Relaxed structures from a DFT study of Cl substituting for Al at the coincidence interface of NiAl(110) with O-terminated α-quartz SiO2(0001)

They can include metastable forms and reference structures, such as a clean host or a free molecule. Learned potentials proposed many of the starting structures, and made any amorphous part.

A slab (Al91ClNi92O96Si40, net moment 1.6 μB), relaxed in r2SCAN with the first 54 atoms held:
320
Lattice="8.5906 0 0 0 20.2483 0 0 0 36.5" pbc="T T F"
Si 1.721 12.199 15.049
O 2.204 10.683 15.067
Si 1.805 7.101 15.336
Si 5.924 9.851 15.316
Si 1.688 17.089 15.341
Si 6.051 14.707 15.378
Si 6.151 19.43 15.353
Si 1.35 2.234 15.541
Si 5.831 4.633 15.468
O 5.475 0.411 16.125
O 1.165 8.38 16.137
O 6.087 8.532 16.229
O 5.422 11.062 16.289
O 6.557 13.489 16.318
O 2.344 15.921 16.283
O 1.01 3.581 16.354
O 2.326 6.003 16.386
O 5.229 15.69 16.383
O 0.728 17.831 16.438
O 6.41 18.176 16.367
O 6.87 3.853 16.504
Al 2.36 9.73 16.47
O 1.416 0.973 16.603
O 4.889 5.296 16.65
O 1.46 12.817 16.575
Al 8.49 4.444 17.481
Al 3.287 5 17.531
Al 5.874 12.322 17.498
Al 5.809 16.915 17.548
Al 3.006 16.685 17.829
Al 0.069 16.781 17.811
Al 0.117 0.612 17.944
Al 2.833 0.674 17.907
Al 5.644 0.659 17.853
Al 0.334 8.46 17.875
Al 0.188 12.48 17.932
Al 2.891 12.56 17.924
Ni 1.487 14.754 17.912
Al 5.774 8.43 17.958
Ni 4.417 14.513 18.017
Ni 7.367 14.653 18.017
Al 5.869 4.613 18.116
Ni 4.17 10.477 18.078
Ni 1.561 18.764 18.133
Ni 7.201 18.951 18.122
Ni 7.101 2.482 18.219
Ni 1.925 3.15 18.195
Ni 1.363 6.28 18.234
Ni 4.206 18.799 18.171
Ni 4.3 2.659 18.31
Ni 7.466 6.517 18.319
Ni 7.521 10.481 18.267
Ni 2.962 8.428 18.371
Ni 1.549 10.507 18.466
O 3.619 18.618 6.503
O 4.514 12.818 6.594
O 8.093 16.004 6.605
O 0.291 10.148 6.721
O 0.009 0.394 6.843
O 4.613 2.854 6.846
O 8.557 5.291 6.85
O 4.348 7.27 6.87
O 5.251 11.876 7.677
O 0.923 4.362 7.766
O 5.014 16.924 7.786
O 0.911 19.724 7.816
O 5.272 1.83 7.907
O 0.965 9.303 7.919
Si 7.527 16.323 8.049
Si 3.85 18.122 8.016
O 5.217 6.63 8.069
Si 4.05 12.869 8.143
Si 8.335 10.337 8.232
O 6.293 17.476 8.169
Si 8.287 0.369 8.429
Si 4.067 2.82 8.366
Si 8.297 5.2 8.44
Si 3.971 7.627 8.402
O 2.628 12.287 8.579
O 6.916 9.771 8.677
O 6.962 14.955 8.742
O 2.581 17.401 8.699
O 2.621 2.279 8.757
O 7.056 4.423 9.072
O 2.669 7.04 9.105
O 4.365 9.041 9.066
O 0.115 11.643 9.105
O 4.423 14.099 9.107
O 8.554 17.044 9.089
O 4.404 19.228 9.07
O 7.016 19.92 9.058
O 0.129 1.6 9.385
O 4.447 3.98 9.424
O 0.092 6.423 9.422
Si 5.734 9.573 9.749
Si 1.529 12.128 9.747
Si 5.807 14.618 9.796
Si 1.383 17.335 9.763
Si 5.695 19.638 9.929
Si 1.565 2.074 9.953
Si 5.846 4.386 10.13
Si 1.427 6.998 10.13
O 5.404 10.953 10.512
O 1.347 13.518 10.525
O 1.288 18.725 10.61
O 5.352 0.792 10.682
O 1.101 8.476 10.689
O 5.47 15.913 10.69
O 1.327 3.461 10.762
O 5.669 5.838 10.816
O 6.234 8.461 10.813
O 2.007 10.986 10.79
O 6.307 13.432 10.78
O 1.712 16.149 10.815
O 2.147 0.959 10.963
O 6 18.515 11.057
O 6.157 3.275 11.268
O 1.823 5.999 11.357
Si 1.655 9.666 11.636
Si 5.829 12.111 11.555
Si 1.588 14.736 11.551
Si 6.063 7.13 11.69
Si 5.788 17.074 11.746
Si 1.777 19.813 11.689
Si 5.725 1.824 11.849
Si 1.515 4.524 11.953
O 3.014 9.156 12.33
O 2.977 14.537 12.372
O 7.461 6.893 12.469
O 7.064 11.631 12.461
O 4.531 12.422 12.476
O 0.285 14.746 12.534
O 3.07 19.315 12.512
O 7.151 16.767 12.577
O 4.381 2.006 12.743
O 0.517 10.004 12.728
O 4.487 17.106 12.73
O 0.581 20.116 12.73
O 6.929 1.28 12.767
O 0.125 4.592 12.815
O 4.872 7.339 12.763
O 2.749 4.112 12.926
Si 3.886 13.626 13.338
Si 3.948 8.472 13.431
Si 8.174 15.881 13.443
Si 8.122 11.024 13.493
Si 3.876 18.369 13.533
Si 8.121 0.66 13.641
Si 8.047 5.869 13.561
Si 3.683 3.058 13.72
O 0.822 16.733 14.042
O 4.851 9.607 14.132
O 5.102 14.36 14.113
O 5.176 19.108 14.118
O 0.358 12.251 14.18
O 0.23 1.899 14.435
O 0.664 6.548 14.374
O 4.873 3.827 14.5
O 2.901 13.115 14.5
O 6.825 5.527 14.576
O 3.068 7.731 14.569
O 7.354 10.218 14.66
O 7.587 19.859 14.744
O 2.796 2.309 14.84
O 7.402 15.331 14.755
O 2.925 17.975 14.787
Ni 7.177 16.689 19.717
Ni 4.481 12.615 19.767
Ni 7.213 12.614 19.824
Ni 1.524 16.65 19.848
Ni 4.454 16.674 19.78
Ni 7.222 0.532 19.93
Al 0.12 14.619 19.903
Al 2.963 14.635 19.87
Al 5.853 14.644 19.898
Ni 1.516 0.435 19.988
Ni 4.36 0.492 19.993
Al 0.159 2.54 19.957
Ni 7.342 4.53 20.019
Ni 4.297 4.555 20.012
Al 5.811 6.529 20.04
Al 2.99 6.613 20.007
Ni 7.271 8.546 20.002
Al 5.836 10.587 19.982
Ni 1.551 12.59 20.02
Al 0.062 18.697 19.987
Al 5.8 18.742 19.992
Al 5.795 2.544 20.127
Ni 1.557 4.579 20.134
Ni 4.518 8.579 20.13
Al 2.92 18.688 20.058
Al 2.913 2.477 20.174
Al 0.158 6.574 20.219
Al 0.076 10.593 20.241
Al 3.063 10.557 20.169
Ni 1.483 8.595 20.251
Ni 1.546 14.632 21.888
Ni 7.241 14.64 21.921
Ni 4.417 14.662 21.888
Al 0.066 16.654 21.897
Al 2.977 16.656 21.903
Al 5.836 16.674 21.909
Al 0.076 0.473 22.006
Al 5.823 0.475 22.024
Ni 7.286 2.498 22.019
Al 0.078 12.635 22.012
Al 3.021 12.634 21.989
Al 5.82 12.635 21.95
Ni 1.486 18.68 22.016
Ni 4.405 18.678 22.001
Ni 7.245 18.694 22.012
Al 2.947 0.458 22.051
Ni 1.484 2.493 22.08
Ni 4.385 2.499 22.084
Al 0.108 4.529 22.107
Al 2.961 4.531 22.117
Al 5.828 4.522 22.062
Ni 4.405 6.534 22.053
Ni 7.229 6.525 22.095
Ni 1.595 6.561 22.141
Al 3.006 8.569 22.139
Al 5.858 8.559 22.111
Ni 1.58 10.605 22.138
Ni 4.455 10.6 22.115
Ni 7.195 10.618 22.113
Al 0.075 8.573 22.16
Al 0.103 14.641 23.945
Al 2.971 14.65 23.942
Ni 1.533 16.663 23.903
Ni 1.571 12.61 24.017
Ni 7.21 12.629 24.035
Al 5.819 14.661 23.958
Ni 4.405 16.69 23.972
Ni 7.235 16.67 23.996
Al 0.092 18.7 24.024
Al 2.946 18.703 24.008
Al 5.822 18.698 24.032
Ni 1.506 0.494 24.052
Ni 4.407 0.486 24.063
Ni 7.249 0.483 24.064
Al 0.085 2.516 24.093
Al 2.951 2.502 24.085
Al 5.842 2.496 24.077
Ni 1.53 4.549 24.15
Ni 4.41 4.506 24.117
Ni 7.256 4.539 24.131
Al 5.816 6.54 24.147
Al 0.101 6.556 24.12
Al 0.094 10.605 24.088
Al 2.999 10.598 24.118
Al 5.825 10.607 24.139
Ni 4.419 12.634 24.073
Al 3.001 6.547 24.165
Ni 1.551 8.58 24.162
Ni 4.421 8.559 24.153
Ni 7.247 8.567 24.158
Ni 4.353 14.686 25.948
Ni 7.285 14.673 25.947
Al 0.177 16.662 25.924
Al 0.095 12.635 25.979
Ni 1.546 14.623 25.967
Al 2.911 16.677 25.957
Ni 4.331 18.691 26.005
Ni 7.296 18.66 26.027
Al 5.829 0.408 26.109
Al 0.1 0.48 26.066
Al 2.953 0.48 26.055
Ni 1.531 2.498 26.09
Ni 4.411 2.465 26.085
Ni 7.245 2.479 26.098
Al 2.975 4.513 26.133
Al 5.831 4.519 26.133
Ni 1.532 6.572 26.139
Ni 7.27 6.575 26.141
Al 0.104 8.578 26.147
Ni 1.528 10.608 26.092
Ni 4.408 10.592 26.143
Ni 7.265 10.619 26.097
Al 3.002 12.625 26.103
Al 5.785 16.666 26.089
Ni 1.531 18.718 26.061
Al 0.097 4.539 26.157
Al 2.998 8.579 26.155
Al 5.812 8.575 26.165
Al 5.777 12.71 26.197
Ni 4.402 6.558 26.271
Ni 7.356 12.638 27.931
Ni 1.476 12.662 27.915
Ni 4.181 16.603 27.944
Ni 7.459 16.678 27.853
Ni 1.562 0.471 27.983
Ni 4.366 0.491 28.031
Ni 7.268 0.521 28.035
Ni 1.547 4.473 28.046
Ni 4.397 4.533 28.025
Ni 7.256 4.482 28.05
Ni 7.268 8.636 28.048
Ni 1.545 8.651 28.038
Ni 5.869 14.771 27.952
Ni 1.492 16.702 28.03
Ni 5.787 18.546 27.96
Ni 0.112 6.477 28.15
Ni 4.394 8.74 28.14
Al 0.077 14.616 28.055
Al 2.986 14.586 28.071
Al 0.06 18.79 28.104
Al 0.113 2.478 28.202
Al 2.973 2.499 28.212
Al 5.815 2.524 28.206
Al 0.112 10.673 28.213
Al 2.932 10.718 28.163
Al 5.884 10.683 28.158
Al 3.029 18.7 28.165
Al 2.823 6.541 28.283
Al 5.968 6.54 28.286
Al 5.861 16.735 29.568
Al 5.841 19.974 29.711
Al 0.121 8.06 29.781
Al 8.589 16.702 29.948
Cl 4.387 7.314 30.055

A slab (Al91ClNi92O96Si40, net moment 1.6 μB), relaxed in r2SCAN with the first 54 atoms held:
320
Lattice="8.5906 0 0 0 20.2483 0 0 0 36.5" pbc="T T F"
Si 1.721 12.199 15.049
O 2.204 10.683 15.067
Si 1.805 7.101 15.336
Si 5.924 9.851 15.316
Si 1.688 17.089 15.341
Si 6.051 14.707 15.378
Si 6.151 19.43 15.353
Si 1.35 2.234 15.541
Si 5.831 4.633 15.468
O 5.475 0.411 16.125
O 1.165 8.38 16.137
O 6.087 8.532 16.229
O 5.422 11.062 16.289
O 6.557 13.489 16.318
O 2.344 15.921 16.283
O 1.01 3.581 16.354
O 2.326 6.003 16.386
O 5.229 15.69 16.383
O 0.728 17.831 16.438
O 6.41 18.176 16.367
O 6.87 3.853 16.504
Al 2.36 9.73 16.47
O 1.416 0.973 16.603
O 4.889 5.296 16.65
O 1.46 12.817 16.575
Al 8.49 4.444 17.481
Al 3.287 5 17.531
Al 5.874 12.322 17.498
Al 5.809 16.915 17.548
Al 3.006 16.685 17.829
Al 0.069 16.781 17.811
Al 0.117 0.612 17.944
Al 2.833 0.674 17.907
Al 5.644 0.659 17.853
Al 0.334 8.46 17.875
Al 0.188 12.48 17.932
Al 2.891 12.56 17.924
Ni 1.487 14.754 17.912
Al 5.774 8.43 17.958
Ni 4.417 14.513 18.017
Ni 7.367 14.653 18.017
Al 5.869 4.613 18.116
Ni 4.17 10.477 18.078
Ni 1.561 18.764 18.133
Ni 7.201 18.951 18.122
Ni 7.101 2.482 18.219
Ni 1.925 3.15 18.195
Ni 1.363 6.28 18.234
Ni 4.206 18.799 18.171
Ni 4.3 2.659 18.31
Ni 7.466 6.517 18.319
Ni 7.521 10.481 18.267
Ni 2.962 8.428 18.371
Ni 1.549 10.507 18.466
O 3.619 18.619 6.504
O 4.514 12.818 6.594
O 8.092 16.007 6.605
O 0.291 10.148 6.721
O 0.01 0.394 6.843
O 4.611 2.855 6.845
O 8.557 5.291 6.85
O 4.348 7.27 6.87
O 5.251 11.876 7.678
O 0.922 4.362 7.766
O 5.013 16.925 7.786
O 0.911 19.724 7.817
O 5.271 1.83 7.906
O 0.965 9.303 7.919
Si 7.526 16.323 8.05
Si 3.848 18.122 8.016
O 5.217 6.63 8.068
Si 4.049 12.869 8.143
Si 8.335 10.337 8.233
O 6.291 17.476 8.171
Si 8.287 0.369 8.429
Si 4.066 2.82 8.366
Si 8.296 5.2 8.441
Si 3.971 7.627 8.402
O 2.628 12.287 8.579
O 6.916 9.771 8.677
O 6.961 14.954 8.741
O 2.579 17.402 8.698
O 2.62 2.279 8.757
O 7.056 4.423 9.072
O 2.669 7.04 9.105
O 4.365 9.041 9.066
O 0.115 11.643 9.106
O 4.423 14.099 9.108
O 8.552 17.044 9.091
O 4.402 19.227 9.072
O 7.014 19.92 9.055
O 0.128 1.6 9.385
O 4.447 3.979 9.425
O 0.092 6.423 9.422
Si 5.734 9.573 9.749
Si 1.528 12.127 9.747
Si 5.807 14.618 9.795
Si 1.382 17.335 9.763
Si 5.695 19.638 9.929
Si 1.564 2.074 9.953
Si 5.845 4.386 10.131
Si 1.427 6.998 10.13
O 5.404 10.953 10.512
O 1.347 13.517 10.525
O 1.287 18.725 10.611
O 5.352 0.792 10.682
O 1.101 8.476 10.689
O 5.471 15.914 10.69
O 1.327 3.46 10.763
O 5.668 5.838 10.815
O 6.234 8.461 10.814
O 2.007 10.986 10.79
O 6.307 13.432 10.78
O 1.713 16.149 10.815
O 2.146 0.959 10.963
O 6.001 18.516 11.057
O 6.157 3.275 11.268
O 1.823 5.998 11.357
Si 1.655 9.666 11.636
Si 5.829 12.111 11.556
Si 1.588 14.736 11.551
Si 6.063 7.13 11.69
Si 5.788 17.075 11.746
Si 1.777 19.813 11.689
Si 5.725 1.824 11.849
Si 1.515 4.523 11.953
O 3.014 9.156 12.33
O 2.977 14.537 12.372
O 7.461 6.892 12.469
O 7.064 11.631 12.461
O 4.531 12.422 12.476
O 0.285 14.746 12.534
O 3.07 19.315 12.512
O 7.151 16.767 12.577
O 4.382 2.006 12.743
O 0.517 10.004 12.728
O 4.488 17.106 12.729
O 0.581 20.116 12.73
O 6.929 1.28 12.766
O 0.125 4.592 12.815
O 4.872 7.339 12.763
O 2.749 4.112 12.925
Si 3.886 13.626 13.338
Si 3.948 8.472 13.431
Si 8.174 15.881 13.443
Si 8.122 11.024 13.493
Si 3.876 18.369 13.533
Si 8.122 0.66 13.641
Si 8.047 5.869 13.562
Si 3.683 3.058 13.72
O 0.822 16.733 14.042
O 4.851 9.607 14.132
O 5.102 14.36 14.113
O 5.176 19.107 14.118
O 0.358 12.251 14.18
O 0.23 1.899 14.435
O 0.664 6.548 14.374
O 4.873 3.827 14.5
O 2.901 13.115 14.5
O 6.825 5.527 14.576
O 3.068 7.731 14.57
O 7.355 10.218 14.66
O 7.587 19.859 14.745
O 2.796 2.309 14.84
O 7.402 15.331 14.755
O 2.925 17.974 14.786
Ni 7.176 16.686 19.716
Ni 4.48 12.614 19.765
Ni 7.212 12.614 19.824
Ni 1.523 16.648 19.846
Ni 4.453 16.68 19.781
Ni 7.223 0.532 19.929
Al 0.119 14.619 19.902
Al 2.965 14.635 19.873
Al 5.849 14.643 19.9
Ni 1.514 0.435 19.988
Ni 4.36 0.492 19.996
Al 0.158 2.539 19.962
Ni 7.34 4.529 20.021
Ni 4.297 4.555 20.013
Al 5.811 6.527 20.04
Al 2.99 6.612 20.007
Ni 7.271 8.546 20.001
Al 5.836 10.587 19.981
Ni 1.552 12.59 20.019
Al 0.061 18.696 19.988
Al 5.803 18.741 19.991
Al 5.794 2.543 20.128
Ni 1.557 4.577 20.136
Ni 4.518 8.578 20.131
Al 2.917 18.688 20.057
Al 2.913 2.477 20.174
Al 0.157 6.571 20.221
Ni 1.482 8.592 20.249
Al 0.076 10.592 20.237
Al 3.062 10.556 20.168
Ni 1.543 14.631 21.887
Ni 7.242 14.64 21.919
Ni 4.417 14.654 21.899
Al 0.066 16.653 21.896
Al 2.974 16.651 21.902
Al 5.837 16.67 21.909
Al 0.076 0.474 22.006
Al 2.945 0.454 22.05
Al 5.824 0.472 22.023
Ni 7.28 2.499 22.026
Al 0.077 12.635 22.011
Al 3.019 12.63 21.991
Al 5.821 12.632 21.952
Ni 1.486 18.681 22.017
Ni 4.405 18.669 21.99
Ni 7.245 18.695 22.015
Ni 1.489 2.494 22.086
Ni 4.384 2.489 22.087
Al 0.108 4.526 22.112
Al 2.965 4.528 22.118
Al 5.822 4.518 22.064
Ni 4.405 6.537 22.056
Ni 7.227 6.519 22.097
Ni 1.596 6.556 22.142
Al 3.001 8.567 22.139
Al 5.863 8.557 22.111
Ni 1.571 10.606 22.132
Ni 4.456 10.593 22.11
Ni 7.202 10.618 22.105
Al 0.075 8.568 22.158
Al 0.103 14.639 23.946
Al 2.968 14.644 23.943
Ni 1.532 16.661 23.904
Ni 1.561 12.606 24.021
Ni 7.218 12.625 24.039
Al 5.821 14.654 23.959
Ni 4.404 16.68 23.969
Ni 7.235 16.668 23.995
Al 0.093 18.697 24.023
Al 2.946 18.696 24.004
Al 5.82 18.691 24.029
Ni 1.513 0.49 24.052
Ni 4.403 0.468 24.051
Ni 7.243 0.479 24.061
Al 0.085 2.51 24.088
Al 2.961 2.499 24.1
Al 5.829 2.49 24.094
Ni 4.409 4.503 24.125
Ni 7.238 4.53 24.13
Al 0.1 6.545 24.121
Ni 4.421 8.561 24.145
Al 0.093 10.598 24.095
Al 2.987 10.597 24.102
Al 5.839 10.604 24.122
Ni 4.42 12.62 24.085
Ni 1.547 4.542 24.15
Al 3.004 6.545 24.167
Al 5.813 6.537 24.15
Ni 1.535 8.572 24.166
Ni 7.263 8.56 24.162
Ni 4.351 14.684 25.949
Ni 7.285 14.672 25.948
Al 0.175 16.66 25.925
Al 0.093 12.63 25.988
Ni 1.544 14.621 25.969
Al 2.911 16.672 25.957
Ni 4.33 18.689 25.997
Ni 7.293 18.657 26.023
Al 5.822 0.41 26.106
Al 0.099 0.474 26.061
Al 2.958 0.48 26.058
Ni 1.526 2.492 26.085
Ni 4.408 2.493 26.144
Ni 7.249 2.475 26.092
Al 0.094 4.528 26.123
Ni 1.54 6.556 26.132
Ni 7.262 6.56 26.136
Al 2.987 8.594 26.136
Al 5.824 8.589 26.146
Ni 1.528 10.604 26.098
Ni 4.411 10.626 26.076
Ni 7.263 10.615 26.103
Al 2.996 12.624 26.105
Al 5.784 16.662 26.086
Ni 1.534 18.714 26.058
Al 2.985 4.524 26.163
Al 5.819 4.53 26.164
Al 0.104 8.56 26.192
Al 5.779 12.71 26.204
Ni 4.401 6.579 26.285
Ni 1.481 12.645 27.921
Ni 7.353 12.62 27.939
Ni 4.183 16.593 27.942
Ni 7.454 16.661 27.852
Ni 5.783 18.537 27.949
Ni 1.555 0.449 27.981
Ni 4.372 0.485 28.041
Ni 7.267 0.495 28.032
Ni 1.498 4.468 28.018
Ni 7.3 4.48 28.027
Ni 4.397 8.684 28.048
Ni 5.867 14.761 27.954
Ni 1.491 16.688 28.03
Ni 4.396 4.496 28.122
Ni 0.112 6.474 28.13
Ni 7.23 8.64 28.099
Ni 1.584 8.658 28.089
Al 0.076 14.6 28.059
Al 2.985 14.576 28.075
Al 0.06 18.77 28.099
Al 0.11 2.455 28.207
Al 2.94 2.471 28.204
Al 5.849 2.499 28.197
Al 0.112 10.659 28.219
Al 2.963 10.692 28.156
Al 5.851 10.656 28.153
Al 3.032 18.689 28.16
Al 2.815 6.589 28.285
Al 5.971 6.587 28.283
Al 5.859 16.743 29.572
Al 5.852 19.939 29.719
Al 0.123 8.021 29.789
Al 8.585 16.688 29.947
Cl 4.364 5.869 30.076

A slab (Al91ClNi92O96Si40, net moment 1.9 μB), relaxed in r2SCAN with the first 54 atoms held:
320
Lattice="8.5906 0 0 0 20.2483 0 0 0 36.5" pbc="T T F"
Si 1.721 12.199 15.049
O 2.204 10.683 15.067
Si 1.805 7.101 15.336
Si 5.924 9.851 15.316
Si 1.688 17.089 15.341
Si 6.051 14.707 15.378
Si 6.151 19.43 15.353
Si 1.35 2.234 15.541
Si 5.831 4.633 15.468
O 5.475 0.411 16.125
O 1.165 8.38 16.137
O 6.087 8.532 16.229
O 5.422 11.062 16.289
O 6.557 13.489 16.318
O 2.344 15.921 16.283
O 1.01 3.581 16.354
O 2.326 6.003 16.386
O 5.229 15.69 16.383
O 0.728 17.831 16.438
O 6.41 18.176 16.367
O 6.87 3.853 16.504
Al 2.36 9.73 16.47
O 1.416 0.973 16.603
O 4.889 5.296 16.65
O 1.46 12.817 16.575
Al 8.49 4.444 17.481
Al 3.287 5 17.531
Al 5.874 12.322 17.498
Al 5.809 16.915 17.548
Al 3.006 16.685 17.829
Al 0.069 16.781 17.811
Al 0.117 0.612 17.944
Al 2.833 0.674 17.907
Al 5.644 0.659 17.853
Al 0.334 8.46 17.875
Al 0.188 12.48 17.932
Al 2.891 12.56 17.924
Ni 1.487 14.754 17.912
Al 5.774 8.43 17.958
Ni 4.417 14.513 18.017
Ni 7.367 14.653 18.017
Al 5.869 4.613 18.116
Ni 4.17 10.477 18.078
Ni 1.561 18.764 18.133
Ni 7.201 18.951 18.122
Ni 7.101 2.482 18.219
Ni 1.925 3.15 18.195
Ni 1.363 6.28 18.234
Ni 4.206 18.799 18.171
Ni 4.3 2.659 18.31
Ni 7.466 6.517 18.319
Ni 7.521 10.481 18.267
Ni 2.962 8.428 18.371
Ni 1.549 10.507 18.466
O 3.618 18.618 6.504
O 4.514 12.817 6.594
O 8.095 16.006 6.606
O 0.29 10.148 6.721
O 0.008 0.396 6.842
O 4.612 2.854 6.846
O 8.557 5.291 6.85
O 4.348 7.269 6.87
O 5.251 11.876 7.678
O 0.922 4.362 7.766
O 5.013 16.924 7.787
O 0.91 19.725 7.814
O 5.271 1.829 7.907
O 0.965 9.303 7.918
Si 3.849 18.122 8.016
O 5.217 6.63 8.069
Si 4.05 12.869 8.143
Si 7.526 16.323 8.05
Si 8.335 10.337 8.232
O 6.292 17.475 8.171
Si 8.287 0.37 8.428
Si 4.066 2.82 8.366
Si 8.296 5.2 8.441
Si 3.971 7.627 8.402
O 2.628 12.287 8.579
O 6.916 9.771 8.677
O 6.962 14.954 8.742
O 2.579 17.402 8.699
O 2.62 2.279 8.757
O 7.056 4.423 9.072
O 2.669 7.039 9.105
O 4.365 9.04 9.066
O 0.115 11.643 9.106
O 4.423 14.099 9.107
O 8.552 17.045 9.091
O 4.403 19.228 9.071
O 7.015 19.92 9.056
O 0.128 1.6 9.385
O 4.447 3.979 9.425
O 0.092 6.423 9.422
Si 5.734 9.573 9.749
Si 1.529 12.127 9.747
Si 5.807 14.618 9.795
Si 1.382 17.335 9.764
Si 5.695 19.638 9.929
Si 1.564 2.074 9.953
Si 5.845 4.386 10.13
Si 1.427 6.997 10.13
O 5.403 10.953 10.512
O 1.347 13.517 10.525
O 1.287 18.725 10.611
O 5.353 0.792 10.682
O 1.101 8.476 10.689
O 5.47 15.914 10.69
O 1.327 3.46 10.763
O 5.669 5.838 10.815
O 6.234 8.461 10.814
O 2.007 10.986 10.79
O 6.306 13.433 10.78
O 1.712 16.149 10.815
O 2.147 0.958 10.963
O 6 18.515 11.057
O 6.157 3.275 11.268
O 1.823 5.998 11.357
Si 1.655 9.666 11.636
Si 5.829 12.111 11.555
Si 1.588 14.736 11.551
Si 6.063 7.13 11.69
Si 5.788 17.074 11.746
Si 1.778 19.813 11.689
Si 5.725 1.824 11.849
Si 1.515 4.523 11.953
O 3.014 9.156 12.33
O 2.978 14.537 12.372
O 7.461 6.892 12.469
O 7.065 11.631 12.46
O 4.531 12.421 12.476
O 0.285 14.746 12.535
O 3.07 19.315 12.512
O 7.151 16.767 12.576
O 4.382 2.006 12.743
O 0.518 10.003 12.728
O 4.488 17.106 12.729
O 0.581 20.117 12.73
O 6.929 1.28 12.767
O 0.125 4.592 12.815
O 4.872 7.338 12.763
O 2.749 4.112 12.926
Si 3.886 13.626 13.338
Si 3.948 8.472 13.431
Si 8.174 15.881 13.443
Si 8.122 11.023 13.493
Si 3.876 18.368 13.533
Si 8.121 0.66 13.641
Si 8.047 5.869 13.561
Si 3.683 3.058 13.72
O 0.822 16.733 14.042
O 4.851 9.607 14.132
O 5.102 14.36 14.113
O 5.176 19.108 14.118
O 0.358 12.251 14.18
O 0.23 1.9 14.435
O 0.664 6.548 14.374
O 4.873 3.826 14.5
O 2.901 13.115 14.5
O 6.825 5.527 14.576
O 3.068 7.731 14.57
O 7.354 10.218 14.659
O 7.588 19.859 14.744
O 2.796 2.309 14.84
O 7.402 15.331 14.755
O 2.925 17.974 14.787
Ni 7.176 16.688 19.718
Ni 4.484 12.612 19.765
Ni 7.213 12.613 19.825
Ni 1.523 16.648 19.843
Ni 4.453 16.678 19.777
Ni 7.221 0.532 19.924
Al 0.119 14.617 19.903
Al 2.965 14.632 19.872
Al 5.85 14.642 19.9
Ni 1.516 0.436 19.988
Ni 4.36 0.491 19.992
Al 0.157 2.54 19.961
Ni 7.339 4.528 20.025
Ni 4.301 4.554 20.018
Al 5.813 6.527 20.041
Al 2.991 6.611 20.007
Ni 7.272 8.546 20.003
Al 5.838 10.585 19.987
Ni 1.551 12.589 20.02
Al 0.061 18.697 19.984
Al 5.801 18.74 19.988
Al 5.796 2.544 20.129
Ni 1.558 4.577 20.137
Ni 4.52 8.578 20.132
Al 2.919 18.687 20.055
Al 2.914 2.478 20.175
Al 0.156 6.569 20.22
Ni 1.479 8.591 20.248
Al 0.076 10.592 20.243
Al 3.061 10.555 20.169
Ni 1.544 14.629 21.886
Ni 4.414 14.649 21.896
Ni 7.238 14.633 21.92
Al 0.064 16.648 21.892
Al 2.976 16.65 21.898
Al 5.832 16.666 21.906
Al 0.075 0.47 22
Al 2.943 0.456 22.045
Al 5.826 0.471 22.015
Ni 7.282 2.499 22.03
Al 0.082 12.631 22.018
Al 3.016 12.628 21.995
Al 5.818 12.627 21.953
Ni 1.485 18.674 22.008
Ni 4.404 18.677 21.992
Ni 7.243 18.688 22.006
Ni 1.484 2.488 22.082
Ni 4.39 2.488 22.088
Al 0.107 4.525 22.113
Al 2.968 4.526 22.122
Al 5.828 4.519 22.072
Ni 4.41 6.536 22.055
Ni 7.229 6.523 22.099
Ni 1.594 6.554 22.136
Al 2.997 8.566 22.137
Al 5.864 8.558 22.117
Ni 1.575 10.603 22.143
Ni 4.45 10.59 22.117
Ni 7.205 10.611 22.125
Al 0.081 8.569 22.165
Al 0.099 14.635 23.942
Al 2.968 14.645 23.946
Ni 1.531 16.663 23.893
Ni 1.506 0.489 24.046
Ni 4.406 0.468 24.04
Ni 7.248 0.469 24.044
Ni 1.571 12.609 24.037
Ni 7.21 12.614 24.035
Al 5.814 14.65 23.957
Ni 4.4 16.685 23.964
Ni 7.232 16.662 23.991
Al 0.092 18.692 24.013
Al 2.943 18.695 23.997
Al 5.821 18.687 24.022
Al 0.087 2.51 24.098
Al 2.955 2.497 24.091
Al 5.84 2.489 24.095
Ni 1.537 4.537 24.142
Ni 4.417 4.503 24.137
Ni 7.253 4.532 24.15
Al 0.108 6.55 24.12
Al 3.005 6.542 24.148
Al 5.819 6.542 24.148
Ni 4.406 8.565 24.139
Al 0.12 10.596 24.114
Al 2.981 10.596 24.125
Al 5.822 10.598 24.133
Ni 4.406 12.621 24.091
Ni 1.55 8.572 24.179
Ni 7.267 8.575 24.167
Ni 7.277 14.663 25.943
Al 0.173 16.652 25.917
Al 2.955 0.474 26.041
Al 0.075 12.625 25.981
Ni 1.536 14.614 25.957
Ni 4.351 14.675 25.955
Al 2.908 16.67 25.953
Ni 1.53 18.712 26.045
Ni 4.328 18.688 25.991
Ni 7.295 18.654 26.012
Al 5.827 0.405 26.087
Al 0.099 0.473 26.052
Ni 1.529 2.49 26.099
Ni 4.406 2.475 26.111
Ni 7.255 2.486 26.11
Al 2.972 4.496 26.146
Ni 1.576 6.569 26.106
Ni 7.27 6.56 26.116
Ni 4.414 10.607 26.093
Ni 7.267 10.597 26.071
Al 5.78 16.657 26.076
Al 0.11 4.54 26.165
Al 5.83 4.522 26.179
Ni 4.382 6.55 26.231
Al 0.142 8.555 26.218
Al 2.983 8.614 26.187
Al 5.809 8.568 26.157
Ni 1.555 10.62 26.157
Al 3 12.596 26.153
Al 5.77 12.698 26.201
Ni 7.446 16.674 27.843
Ni 1.394 12.692 27.901
Ni 4.192 16.598 27.936
Ni 5.782 18.537 27.938
Ni 1.564 0.444 27.975
Ni 4.362 0.461 28.015
Ni 7.27 0.471 28.011
Ni 7.324 12.606 27.95
Al 2.943 14.628 28.044
Ni 5.868 14.763 27.956
Ni 1.477 16.696 28.025
Ni 1.532 4.409 28.067
Ni 7.287 4.449 28.148
Ni 0.144 6.438 28.086
Ni 4.401 8.533 28.129
Ni 7.261 8.645 28.087
Al 5.86 10.613 28.084
Al 0.039 14.612 28.055
Al 0.065 18.769 28.09
Al 0.11 2.423 28.219
Al 5.823 2.443 28.161
Al 2.973 2.462 28.227
Ni 4.382 4.546 28.167
Al 2.823 6.456 28.223
Al 5.956 6.607 28.201
Ni 1.567 8.597 28.216
Al 0.102 10.643 28.172
Al 3.024 18.677 28.152
Al 5.861 16.756 29.576
Al 5.842 19.942 29.706
Al 8.514 7.833 29.843
Cl 3.105 9.306 29.793
Al 8.571 16.701 29.949
Al 5.866 4.539 29.992
